Relaxed structures: P63/mmc Cr2AlC(0001) on R-3m Ti8C5(0001)

13 cells of Cr2AlC(0001) on 3 of Ti8C5(0001), with [7-5-20] along [1-100]; the film is strained by +4.0% and +4.0% in the plane and −3.3% along its normal. The learned potential PET-MAD placed the film on the substrate, for up to three pairs of terminations. DFT then relaxed up to 6 Å on each side of the interface, with the rest of the substrate held and the rest of the film rigid, and the same atoms of each slab alone.

The strained slab of P63/mmc Cr2AlC(0001) alone (26 Al, 26 C and 52 Cr atoms), relaxed in r2SCAN+rVV10:
104
Lattice="0 10.595 0 -9.1755 -5.2975 0 0 0 24" pbc="T T F"
Cr -8.009 -4.205 6.881
Cr -7.303 -1.353 6.881
Cr -4.479 -0.538 6.881
Cr -1.656 0.277 6.88
Cr -6.597 1.5 6.881
Cr -3.774 2.314 6.881
Cr -0.951 3.129 6.881
Cr -8.714 3.537 6.881
Cr -5.891 4.352 6.88
Cr -3.068 5.167 6.88
Cr -0.245 5.982 6.881
Cr -5.185 7.204 6.881
Cr -2.362 8.02 6.88
C -6.831 -2.983 7.836
C -4.008 -2.168 7.836
C -8.949 -0.946 7.836
C -6.125 -0.131 7.836
C -3.302 0.684 7.836
C -0.479 1.499 7.836
C -8.243 1.907 7.836
C -5.42 2.722 7.836
C -2.596 3.537 7.836
C -7.537 4.759 7.836
C -4.714 5.574 7.836
C -1.891 6.389 7.836
C -1.185 9.242 7.836
Cr -8.477 -2.576 8.888
Cr -5.654 -1.761 8.888
Cr -2.83 -0.946 8.888
Cr -7.771 0.276 8.888
Cr -4.948 1.091 8.888
Cr -2.125 1.907 8.888
Cr -7.065 3.129 8.888
Cr -4.242 3.944 8.888
Cr -1.419 4.759 8.888
Cr -6.359 5.981 8.888
Cr -3.536 6.796 8.888
Cr -0.713 7.611 8.888
Cr -0.007 10.464 8.888
Al -8.009 -4.207 10.932
Al -7.303 -1.354 10.932
Al -4.48 -0.539 10.932
Al -1.656 0.276 10.932
Al -6.597 1.498 10.932
Al -3.774 2.313 10.932
Al -0.951 3.128 10.932
Al -8.714 3.536 10.932
Al -5.891 4.351 10.932
Al -3.068 5.166 10.932
Al -0.245 5.981 10.932
Al -5.186 7.203 10.932
Al -2.362 8.018 10.932
Cr -8.477 -2.576 12.972
Cr -5.654 -1.762 12.972
Cr -2.831 -0.947 12.972
Cr -7.771 0.276 12.972
Cr -4.948 1.091 12.972
Cr -2.125 1.906 12.972
Cr -7.065 3.128 12.972
Cr -4.242 3.943 12.972
Cr -1.419 4.758 12.972
Cr -6.36 5.981 12.972
Cr -3.536 6.796 12.972
Cr -0.713 7.611 12.972
Cr -0.007 10.463 12.972
C -6.83 -2.983 14.005
C -4.006 -2.168 14.005
C -8.947 -0.945 14.005
C -6.124 -0.13 14.005
C -3.3 0.685 14.005
C -0.477 1.5 14.005
C -8.241 1.907 14.005
C -5.418 2.722 14.005
C -2.595 3.537 14.005
C -7.535 4.76 14.005
C -4.712 5.575 14.005
C -1.889 6.39 14.005
C -1.183 9.242 14.005
Cr -8.006 -4.206 15.014
Cr -7.3 -1.354 15.014
Cr -4.477 -0.539 15.014
Cr -1.654 0.276 15.014
Cr -6.595 1.499 15.014
Cr -3.771 2.314 15.014
Cr -0.948 3.129 15.014
Cr -8.712 3.536 15.014
Cr -5.889 4.351 15.014
Cr -3.065 5.166 15.014
Cr -0.242 5.981 15.014
Cr -5.183 7.204 15.014
Cr -2.36 8.019 15.014
Al -8.482 -2.574 17.12
Al -5.659 -1.759 17.12
Al -2.835 -0.944 17.12
Al -7.776 0.278 17.12
Al -4.953 1.093 17.12
Al -2.13 1.908 17.12
Al -7.07 3.131 17.12
Al -4.247 3.946 17.12
Al -1.424 4.761 17.12
Al -6.364 5.983 17.12
Al -3.541 6.798 17.12
Al -0.718 7.613 17.12
Al -0.012 10.466 17.12

The interface (26 Al, 71 C, 52 Cr and 72 Ti atoms), relaxed in r2SCAN+rVV10:
221
Lattice="0 10.595 0 -9.1755 -5.2975 0 0 0 40.32" pbc="T T F"
C -6.112 -0.002 7.176
C -9.171 5.296 7.176
C -3.054 5.296 7.176
Ti -9.175 -3.625 8.31
Ti -7.563 -0.837 8.31
Ti -4.669 -0.836 8.313
Ti -6.116 1.672 8.31
Ti -7.727 4.462 8.313
Ti -4.504 4.461 8.31
Ti -1.61 4.462 8.313
Ti -3.058 6.97 8.31
Ti -1.446 9.758 8.31
Ti -6.118 -3.53 8.365
Ti -3.059 1.768 8.365
Ti -0.001 7.066 8.365
C -9.174 -1.765 9.434
C -3.057 -1.765 9.434
C -6.115 3.533 9.434
C -7.64 -4.41 9.492
C -6.116 -1.772 9.492
C -7.651 0.887 9.489
C -4.581 0.887 9.492
C -1.534 0.887 9.489
C -9.175 3.526 9.492
C -3.058 3.526 9.492
C -4.592 6.184 9.489
C -1.523 6.185 9.492
Ti -7.608 -2.669 10.66
Ti -4.625 -2.671 10.66
Ti -9.173 0.048 10.659
Ti -6.117 0.002 10.68
Ti -3.056 0.048 10.659
Ti 0 0.002 10.68
Ti -7.684 2.626 10.66
Ti -4.55 2.629 10.66
Ti -1.567 2.626 10.66
Ti -6.115 5.346 10.659
Ti -3.058 5.3 10.68
Ti -1.491 7.926 10.66
C -9.175 1.765 11.952
C -3.058 1.765 11.952
C -6.116 7.062 11.952
Ti -7.606 -4.391 13.247
Ti -6.117 -1.813 13.247
Ti -7.687 0.906 13.247
Ti -4.547 0.906 13.247
Ti -1.57 0.906 13.247
Ti -3.058 3.485 13.247
Ti -4.628 6.204 13.247
Ti -1.489 6.204 13.247
Ti 0 8.782 13.247
Ti -3.058 -1.766 13.265
Ti -6.117 3.532 13.265
Ti 0 3.532 13.265
C -7.646 -2.649 14.421
C -4.588 -2.649 14.421
C -6.117 0 14.421
C -3.058 0 14.421
C 0 0 14.421
C -7.646 2.649 14.421
C -4.588 2.649 14.421
C -1.529 2.649 14.421
C -6.117 5.298 14.421
C -3.058 5.298 14.421
C 0 5.297 14.421
C -1.529 7.946 14.421
Ti -6.117 -3.532 15.578
Ti -7.687 -0.906 15.596
Ti -4.547 -0.906 15.596
Ti -1.57 -0.906 15.596
Ti -6.117 1.812 15.596
Ti -3.058 1.766 15.578
Ti 0 1.813 15.596
Ti -7.606 4.391 15.596
Ti -4.628 4.391 15.596
Ti -1.489 4.391 15.596
Ti -3.058 7.11 15.596
Ti 0 7.063 15.578
C -6.114 3.525 16.908
C -0.007 3.542 16.903
C -3.052 8.831 16.898
Ti -9.14 -5.274 18.246
Ti -7.698 -2.587 18.191
Ti -4.535 -2.609 18.196
Ti -3.043 -0.068 18.19
Ti -6.121 -0.002 18.241
Ti -7.594 2.684 18.2
Ti -4.646 2.656 18.198
Ti -1.477 2.688 18.197
Ti -6.115 5.24 18.193
Ti -3.08 5.294 18.241
Ti -0.027 5.258 18.192
Ti -1.578 7.977 18.187
C -6.111 -3.507 19.3
C -3.04 1.722 19.345
C -0.015 7.083 19.339
C -9.146 -3.49 19.391
C -4.581 -0.892 19.364
C -7.648 -0.841 19.373
C -6.117 1.736 19.384
C -7.631 4.437 19.384
C -4.6 4.403 19.38
C -1.596 4.432 19.389
C -3.08 7.052 19.359
C -1.483 9.718 19.366
Ti -7.576 -4.353 20.543
Ti -6.134 -1.744 20.544
Ti -4.565 0.826 20.544
Ti -1.44 0.872 20.509
Ti -3.132 3.438 20.518
Ti -0.035 3.651 20.548
Ti -4.625 6.182 20.539
Ti -1.567 6.227 20.546
Ti -7.686 0.919 20.563
Ti -9.127 3.523 20.561
Ti -6.134 3.496 20.6
Ti -3.009 8.828 20.57
Cr -6.863 -0.237 22.824
Cr -4.806 1.913 22.845
Cr -7.603 2.629 22.824
Cr -5.479 4.708 22.826
Cr -8.363 5.403 22.844
Cr -0.449 5.872 22.837
Cr -1.289 8.717 22.822
Cr -6.178 -3.132 22.856
Cr -8.969 -2.362 22.876
Cr -4.126 -1.01 22.851
Cr -2.061 1.031 22.877
Cr -2.576 3.921 22.879
Cr -3.325 6.727 22.858
C -8.501 -0.688 23.824
C -0.849 -0.223 23.814
C -6.423 1.418 23.824
C -1.474 2.63 23.849
C -4.265 3.509 23.826
C -7.133 4.254 23.83
C -0.069 7.517 23.828
C -2.922 8.359 23.847
C -7.822 -3.559 23.854
C -5.731 -1.474 23.852
C -3.666 0.626 23.854
C -2.129 5.52 23.854
C -4.979 6.304 23.864
Cr -7.352 -1.881 24.878
Cr -2.457 -0.622 24.873
Cr -5.269 0.205 24.88
Cr -8.053 0.989 24.864
Cr -0.329 1.371 24.881
Cr -3.147 2.262 24.888
Cr -5.952 3.062 24.866
Cr -8.798 3.84 24.865
Cr -0.965 4.256 24.885
Cr -3.812 5.097 24.882
Cr -6.66 5.862 24.882
Cr -1.696 7.123 24.877
Cr -4.54 7.932 24.888
Al -6.184 -3.088 26.928
Al -9.005 -2.274 26.922
Al -4.082 -1.03 26.927
Al -6.9 -0.23 26.923
Al -1.965 1.002 26.922
Al -4.784 1.823 26.922
Al -7.598 2.63 26.913
Al -2.645 3.863 26.924
Al -5.469 4.665 26.925
Al -8.305 5.469 26.922
Al -0.53 5.897 26.921
Al -3.351 6.717 26.929
Al -1.251 8.754 26.921
Cr -7.363 -1.849 28.962
Cr -2.423 -0.627 28.962
Cr -5.246 0.188 28.962
Cr -8.069 1.003 28.962
Cr -0.305 1.411 28.962
Cr -3.128 2.226 28.962
Cr -5.952 3.041 28.962
Cr -8.775 3.856 28.962
Cr -1.011 4.263 28.962
Cr -3.834 5.078 28.962
Cr -6.657 5.893 28.962
Cr -1.717 7.116 28.962
Cr -4.54 7.931 28.962
C -7.835 -3.479 29.996
C -5.718 -1.442 29.996
C -8.541 -0.626 29.996
C -0.777 -0.219 29.996
C -3.6 0.596 29.996
C -6.424 1.411 29.996
C -1.483 2.634 29.996
C -4.306 3.449 29.996
C -7.129 4.263 29.996
C -2.189 5.486 29.996
C -5.012 6.301 29.996
C -0.071 7.523 29.996
C -2.895 8.338 29.996
Cr -6.187 -3.072 31.004
Cr -9.011 -2.257 31.004
Cr -4.07 -1.034 31.004
Cr -6.893 -0.219 31.004
Cr -1.952 1.003 31.004
Cr -4.776 1.818 31.004
Cr -7.599 2.633 31.004
Cr -2.658 3.856 31.004
Cr -5.482 4.671 31.004
Cr -8.305 5.486 31.004
Cr -0.541 5.893 31.004
Cr -3.364 6.708 31.004
Cr -1.247 8.746 31.004
Al -7.363 -1.844 33.111
Al -2.422 -0.621 33.111
Al -5.245 0.194 33.111
Al -8.069 1.009 33.111
Al -0.305 1.416 33.111
Al -3.128 2.231 33.111
Al -5.951 3.046 33.111
Al -8.774 3.861 33.111
Al -1.011 4.269 33.111
Al -3.834 5.084 33.111
Al -6.657 5.899 33.111
Al -1.716 7.121 33.111
Al -4.54 7.936 33.111

The interface (26 Al, 71 C, 52 Cr and 72 Ti atoms), relaxed in r2SCAN+rVV10:
221
Lattice="0 10.595 0 -9.1755 -5.2975 0 0 0 40.32" pbc="T T F"
C -6.112 -0.002 7.206
C -9.171 5.296 7.206
C -3.054 5.296 7.206
Ti -9.175 -3.625 8.34
Ti -7.563 -0.837 8.34
Ti -4.669 -0.836 8.344
Ti -6.116 1.672 8.34
Ti -7.727 4.462 8.344
Ti -4.504 4.461 8.34
Ti -1.61 4.462 8.344
Ti -3.058 6.97 8.34
Ti -1.446 9.758 8.34
Ti -6.118 -3.53 8.395
Ti -3.059 1.768 8.395
Ti -0.001 7.066 8.395
C -7.64 -4.41 9.522
C -9.174 -1.765 9.465
C -6.116 -1.772 9.522
C -3.057 -1.765 9.465
C -7.651 0.887 9.519
C -4.581 0.887 9.522
C -1.534 0.887 9.519
C -9.175 3.526 9.522
C -6.115 3.533 9.465
C -3.058 3.526 9.522
C -4.592 6.184 9.519
C -1.523 6.185 9.522
Ti -7.608 -2.669 10.69
Ti -4.625 -2.671 10.69
Ti -9.173 0.048 10.69
Ti -6.117 0.002 10.711
Ti -3.056 0.048 10.69
Ti 0 0.002 10.711
Ti -7.684 2.626 10.69
Ti -4.55 2.629 10.69
Ti -1.567 2.626 10.69
Ti -6.115 5.346 10.69
Ti -3.058 5.3 10.711
Ti -1.491 7.926 10.69
C -9.175 1.765 11.982
C -3.058 1.765 11.982
C -6.116 7.062 11.982
Ti -7.606 -4.391 13.277
Ti -6.117 -1.813 13.277
Ti -3.058 -1.766 13.296
Ti -7.687 0.906 13.277
Ti -4.547 0.906 13.277
Ti -1.57 0.906 13.277
Ti -6.117 3.532 13.296
Ti -3.058 3.485 13.277
Ti 0 3.532 13.296
Ti -4.628 6.204 13.277
Ti -1.489 6.204 13.277
Ti 0 8.782 13.277
C -7.646 -2.649 14.452
C -4.588 -2.649 14.452
C -6.117 0 14.452
C -3.058 0 14.452
C 0 0 14.452
C -7.646 2.649 14.452
C -4.588 2.649 14.452
C -1.529 2.649 14.452
C -6.117 5.298 14.452
C -3.058 5.298 14.452
C 0 5.297 14.452
C -1.529 7.946 14.452
Ti -6.117 -3.532 15.608
Ti -7.687 -0.906 15.626
Ti -4.547 -0.906 15.626
Ti -1.57 -0.906 15.626
Ti -6.117 1.812 15.626
Ti -3.058 1.766 15.608
Ti 0 1.813 15.626
Ti -7.606 4.391 15.626
Ti -4.628 4.391 15.626
Ti -1.489 4.391 15.626
Ti -3.058 7.11 15.626
Ti 0 7.063 15.608
C -3.049 -1.755 16.925
C -6.112 3.516 16.925
C -0.017 3.532 16.926
Ti -7.713 -2.612 18.214
Ti -4.529 -2.615 18.21
Ti -3.043 -0.048 18.224
Ti -7.592 2.655 18.215
Ti -4.644 2.654 18.224
Ti -1.504 2.689 18.223
Ti -6.124 5.224 18.211
Ti -0.028 5.241 18.214
Ti -1.57 7.991 18.215
Ti -6.125 -0.028 18.272
Ti -9.155 5.301 18.271
Ti -3.079 5.313 18.27
C -6.122 -3.533 19.322
C -9.161 -3.517 19.407
C -7.664 -0.899 19.409
C -4.586 -0.911 19.408
C -1.477 -0.849 19.419
C -6.118 1.695 19.417
C -3.063 1.764 19.416
C -7.632 4.408 19.409
C -4.617 4.421 19.406
C -1.594 4.443 19.419
C -3.069 7.078 19.407
C -0.005 7.062 19.36
Ti -6.128 -1.819 20.522
Ti -7.7 0.844 20.532
Ti -4.567 0.803 20.533
Ti -1.479 0.942 20.533
Ti -6.132 3.443 20.548
Ti -9.125 3.505 20.533
Ti -3.144 3.546 20.533
Ti -7.603 6.195 20.522
Ti -4.634 6.212 20.52
Ti -1.54 6.237 20.533
Ti -2.984 8.861 20.549
Ti -0.076 3.582 20.551
Al -6.124 -3.536 22.922
Al -8.689 -2.864 22.942
Al -4.253 -1.655 22.946
Al -6.712 -0.416 22.904
Al -7.56 2.359 22.906
Al -5.436 4.501 22.944
Al -8.527 4.989 22.907
Al -0.3 5.357 22.906
Al -3.128 6 22.903
Al -1.334 8.162 22.907
Al -2.41 0.287 22.963
Al -4.672 1.943 22.96
Al -2.107 3.067 22.956
Cr -7.252 -2.294 24.998
Cr -2.393 -1.137 25.014
Cr -5.146 -0.238 24.993
Cr -7.976 0.569 24.981
Cr -0.292 0.962 24.995
Cr -3.066 1.765 25.05
Cr -5.916 2.628 25.016
Cr -8.756 3.404 24.98
Cr -0.896 3.798 25.015
Cr -3.764 4.566 24.996
Cr -6.638 5.463 25
Cr -1.647 6.611 24.981
Cr -4.488 7.417 25.002
C -7.795 -3.924 26.003
C -5.628 -1.894 26.001
C -8.435 -1.079 26.007
C -3.536 0.128 26.035
C -6.348 0.978 26.005
C -1.415 2.174 26.034
C -4.249 2.986 26.037
C -7.1 3.83 26.009
C -2.108 4.995 26.005
C -4.956 5.809 26.003
C -0.009 7.058 25.999
C -2.845 7.831 26.009
C -0.748 9.908 26.005
Cr -6.126 -3.536 27.038
Cr -8.93 -2.715 27.042
Cr -4.011 -1.516 27.042
Cr -6.805 -0.663 27.03
Cr -7.549 2.184 27.035
Cr -5.435 4.217 27.042
Cr -8.275 5.029 27.032
Cr -0.459 5.43 27.035
Cr -3.297 6.21 27.031
Cr -1.196 8.26 27.034
Cr -1.897 0.524 27.054
Cr -4.721 1.365 27.054
Cr -2.581 3.392 27.053
Al -7.304 -2.312 29.082
Al -2.363 -1.09 29.082
Al -5.186 -0.275 29.082
Al -8.009 0.54 29.082
Al -0.245 0.948 29.082
Al -3.069 1.763 29.082
Al -5.892 2.578 29.082
Al -8.715 3.393 29.082
Al -0.951 3.8 29.082
Al -3.775 4.615 29.082
Al -6.598 5.43 29.082
Al -1.657 6.653 29.082
Al -4.48 7.468 29.082
Cr -6.122 -3.534 31.142
Cr -8.946 -2.719 31.142
Cr -4.005 -1.496 31.142
Cr -6.828 -0.681 31.142
Cr -1.888 0.541 31.142
Cr -4.711 1.356 31.142
Cr -7.534 2.171 31.142
Cr -2.593 3.394 31.142
Cr -5.417 4.209 31.142
Cr -8.24 5.024 31.142
Cr -0.476 5.431 31.142
Cr -3.299 6.246 31.142
Cr -1.182 8.284 31.142
C -7.771 -3.942 32.194
C -5.654 -1.904 32.194
C -8.477 -1.089 32.194
C -3.536 0.133 32.194
C -6.359 0.948 32.194
C -1.419 2.171 32.194
C -4.242 2.986 32.194
C -7.065 3.801 32.194
C -2.125 5.023 32.194
C -4.948 5.838 32.194
C -0.007 7.061 32.194
C -2.83 7.876 32.194
C -0.713 9.913 32.194
Cr -7.3 -2.313 33.109
Cr -2.359 -1.09 33.109
Cr -5.182 -0.275 33.109
Cr -8.006 0.54 33.109
Cr -0.242 0.947 33.109
Cr -3.065 1.762 33.109
Cr -5.888 2.577 33.109
Cr -8.711 3.392 33.109
Cr -0.948 3.8 33.109
Cr -3.771 4.615 33.109
Cr -6.594 5.43 33.109
Cr -1.653 6.652 33.109
Cr -4.477 7.467 33.109

The strained slab of P63/mmc Cr2AlC(0001) alone (26 Al, 26 C and 52 Cr atoms), relaxed in r2SCAN+rVV10:
104
Lattice="0 10.595 0 -9.1755 -5.2975 0 0 0 24" pbc="T T F"
Al -8.952 -2.731 6.964
Al -4.012 -1.508 6.964
Al -6.835 -0.693 6.964
Al -1.894 0.53 6.964
Al -4.718 1.345 6.964
Al -7.541 2.16 6.964
Al -2.6 3.382 6.964
Al -5.423 4.197 6.964
Al -8.247 5.012 6.964
Al -0.482 5.419 6.964
Al -3.306 6.235 6.964
Al -6.129 7.05 6.964
Al -1.189 8.272 6.964
Cr -7.306 -2.319 8.993
Cr -2.365 -1.097 8.993
Cr -5.189 -0.282 8.993
Cr -8.012 0.533 8.993
Cr -0.248 0.94 8.993
Cr -3.071 1.755 8.993
Cr -5.894 2.57 8.993
Cr -8.718 3.385 8.993
Cr -0.954 3.793 8.993
Cr -3.777 4.608 8.993
Cr -6.6 5.423 8.993
Cr -1.659 6.645 8.993
Cr -4.483 7.46 8.993
C -7.776 -3.951 10.02
C -5.659 -1.914 10.02
C -8.482 -1.099 10.02
C -3.542 0.124 10.02
C -6.365 0.939 10.02
C -1.424 2.162 10.02
C -4.247 2.977 10.02
C -7.071 3.792 10.019
C -2.13 5.014 10.019
C -4.953 5.829 10.019
C -0.013 7.051 10.019
C -2.836 7.866 10.019
C -0.718 9.904 10.02
Cr -8.953 -2.731 11.045
Cr -4.012 -1.508 11.045
Cr -6.836 -0.693 11.045
Cr -1.895 0.529 11.045
Cr -4.718 1.344 11.045
Cr -7.542 2.159 11.045
Cr -2.601 3.382 11.045
Cr -5.424 4.197 11.045
Cr -8.247 5.012 11.045
Cr -0.483 5.419 11.045
Cr -3.307 6.234 11.045
Cr -6.13 7.049 11.045
Cr -1.189 8.272 11.045
Al -7.308 -2.322 13.085
Al -2.368 -1.099 13.085
Al -5.191 -0.284 13.085
Al -8.014 0.531 13.085
Al -0.25 0.938 13.085
Al -3.074 1.753 13.085
Al -5.897 2.568 13.085
Al -8.72 3.383 13.085
Al -0.956 3.791 13.085
Al -3.779 4.606 13.085
Al -6.603 5.421 13.085
Al -1.662 6.643 13.085
Al -4.485 7.458 13.085
Cr -8.95 -2.728 15.146
Cr -4.01 -1.506 15.146
Cr -6.833 -0.691 15.146
Cr -1.892 0.532 15.146
Cr -4.716 1.347 15.146
Cr -7.539 2.162 15.146
Cr -2.598 3.384 15.146
Cr -5.421 4.199 15.146
Cr -8.245 5.014 15.146
Cr -0.481 5.421 15.146
Cr -3.304 6.237 15.146
Cr -6.127 7.052 15.146
Cr -1.187 8.274 15.146
C -7.776 -3.951 16.198
C -5.659 -1.914 16.198
C -8.482 -1.099 16.198
C -3.541 0.124 16.198
C -6.364 0.939 16.198
C -1.424 2.161 16.198
C -4.247 2.976 16.198
C -7.07 3.791 16.198
C -2.129 5.014 16.198
C -4.953 5.829 16.198
C -0.012 7.051 16.198
C -2.835 7.866 16.198
C -0.718 9.904 16.198
Cr -7.305 -2.322 17.113
Cr -2.364 -1.1 17.113
Cr -5.187 -0.285 17.113
Cr -8.01 0.53 17.113
Cr -0.246 0.938 17.113
Cr -3.07 1.753 17.113
Cr -5.893 2.568 17.113
Cr -8.716 3.383 17.113
Cr -0.952 3.79 17.113
Cr -3.776 4.605 17.113
Cr -6.599 5.42 17.113
Cr -1.658 6.643 17.113
Cr -4.481 7.458 17.113
